Relaxed surfaces of LaDyTi2S2O5 (I4mm)

Miller indices refer to the conventional cell with roughly a = 3.8 Å, c = 23.2 Å. A slab's termination, or an adsorbate's site, needn't be the most stable one. Unless it was free, the lattice is the bulk crystal's, which may come from another functional.

A (001) slab (1 Dy, 1 La, 5 O, 2 S and 2 Ti atoms), relaxed in r2SCAN with the first 2 atoms held:
11
Lattice="3.8281 0 0 0 3.8281 0 0 0 25.1229" pbc="T T F"
O 0 0 12.388
Ti 0 0 14.164
S 0 0 7.756
Dy 1.914 1.914 8.709
O 1.914 0 10.166
O 0 1.914 10.166
Ti 0 0 10.586
O 1.914 0 14.62
O 0 1.914 14.62
La 1.914 1.914 16.297
S 0 0 17.283

A (110) slab (4 Dy, 4 La, 20 O, 8 S and 8 Ti atoms), relaxed in r2SCAN:
44
Lattice="5.4138 0 0 -2.7069 11.6251 0 0 0 26.4676" pbc="T T F"
O 1.009 2.314 8.081
O -0.978 9.349 8.177
La 2.475 3.93 8.986
S -0.185 4.972 9.014
S 2.563 7.19 8.952
O 2.681 11.459 9.138
Ti 3.077 9.669 9.195
Dy -0.047 7.709 9.34
Ti 0.154 1.597 9.409
O 3.974 2.294 10.337
O 1.268 9.295 10.51
O 1.342 2.26 10.678
O -1.394 9.3 10.733
La -0.051 4.013 11.825
S 2.651 4.878 11.753
O 2.809 0.027 11.884
Ti 2.813 1.798 11.891
Dy 2.664 7.839 11.883
Ti 0.146 9.815 11.882
S -0.048 6.951 11.95
O 4.136 2.3 13.14
O 1.421 9.344 13.167
O 1.43 2.3 13.327
O -1.286 9.344 13.301
S 2.659 6.951 14.517
O 0.102 0.027 14.583
Ti 0.106 1.798 14.576
La 2.656 4.013 14.642
Dy -0.043 7.839 14.585
Ti 2.853 9.815 14.585
S -0.056 4.878 14.715
O 1.313 9.3 15.735
O 4.049 2.26 15.79
O -1.439 9.295 15.957
O 1.267 2.294 16.131
Ti 2.861 1.597 17.059
Dy 2.66 7.709 17.128
Ti 0.37 9.669 17.273
O -0.026 11.459 17.329
La -0.232 3.93 17.481
S 2.522 4.972 17.454
S -0.144 7.19 17.515
O 1.729 9.349 18.291
O 3.716 2.314 18.387

A (101) slab (3 Dy, 3 La, 15 O, 6 S and 6 Ti atoms), relaxed in r2SCAN with the first 11 atoms held:
33
Lattice="3.8281 0 0 -1.9141 11.7817 0 0 0 26.2419" pbc="T T F"
O 0 1.89 11.597
La 1.914 3.543 11.869
S 1.914 6.62 12.376
O 0 8.927 12.756
Ti 1.914 9.335 12.823
O 1.914 11.127 13.118
Ti 0 1.098 13.407
O 1.914 1.579 13.486
S 0 4.195 13.917
Dy 0 7.127 14.399
O 1.914 8.616 14.645
O 0 2.775 7.937
La 1.914 4.095 8.147
S 1.914 7.464 8.47
O 0 0.008 9.11
O 0 9.738 9.113
Ti 1.914 9.857 9.185
Ti 0 1.697 9.558
O 1.914 2.26 9.692
S 0 4.914 10.089
Dy 0 7.714 10.528
O 1.914 9.243 10.894
O 0 1.25 15.438
La 1.914 3.016 15.873
S 1.914 5.907 15.973
O 0 8.253 16.487
Ti 1.914 8.679 16.656
O 1.914 10.471 17.015
Ti 0 0.49 17.08
O 1.914 0.822 17.375
S 0 3.643 17.921
Dy 0 6.411 17.875
O 1.914 7.631 18.244

A (100) slab (6 Dy, 6 La, 30 O, 12 S and 12 Ti atoms), relaxed in r2SCAN with the first 22 atoms held:
66
Lattice="3.8281 0 0 0 23.2503 0 0 0 25.2104" pbc="T T F"
Ti 0 1.743 11.648
O 1.914 2.231 11.648
S 0 4.882 11.648
Dy 0 7.853 11.648
O 1.914 9.363 11.648
O 1.914 13.856 11.648
La 0 15.531 11.648
S 0 18.649 11.648
O 1.914 20.988 11.648
Ti 0 21.401 11.648
O 0 23.217 11.648
O 0 2.231 13.562
La 1.914 3.906 13.562
S 1.914 7.024 13.562
O 0 9.363 13.562
Ti 1.914 9.775 13.562
O 1.914 11.592 13.562
Ti 1.914 13.368 13.562
O 0 13.856 13.562
S 1.914 16.507 13.562
Dy 1.914 19.478 13.562
O 0 20.988 13.562
S 0 5.041 7.601
O 1.914 2.094 7.699
S 0 18.726 7.687
O 0 23.154 7.717
Ti 0 1.65 7.939
O 1.914 8.984 7.936
O 1.914 14.161 7.915
La 0 15.53 7.881
O 1.914 21.094 7.889
Ti 0 21.272 7.977
Dy 0 7.708 8.107
La 1.914 4.016 9.494
O 1.914 11.599 9.544
O 0 2.205 9.685
Ti 1.914 9.757 9.661
Ti 1.914 13.384 9.681
O 0 13.906 9.711
S 1.914 16.564 9.698
Dy 1.914 19.386 9.654
O 0 9.329 9.775
O 0 20.954 9.752
S 1.914 6.911 9.904
S 0 18.537 15.307
O 1.914 20.955 15.436
Ti 0 1.759 15.529
O 1.914 2.281 15.499
S 0 4.939 15.513
O 1.914 9.329 15.458
O 1.914 13.83 15.525
Ti 0 21.382 15.549
Dy 0 7.761 15.557
La 0 15.642 15.717
O 0 23.224 15.667
Dy 1.914 19.333 17.104
Ti 1.914 9.647 17.234
O 0 2.536 17.295
La 1.914 3.904 17.329
O 0 9.469 17.322
Ti 1.914 13.275 17.271
O 0 20.609 17.274
S 1.914 7.1 17.523
O 1.914 11.529 17.493
O 0 13.719 17.511
S 1.914 16.666 17.609
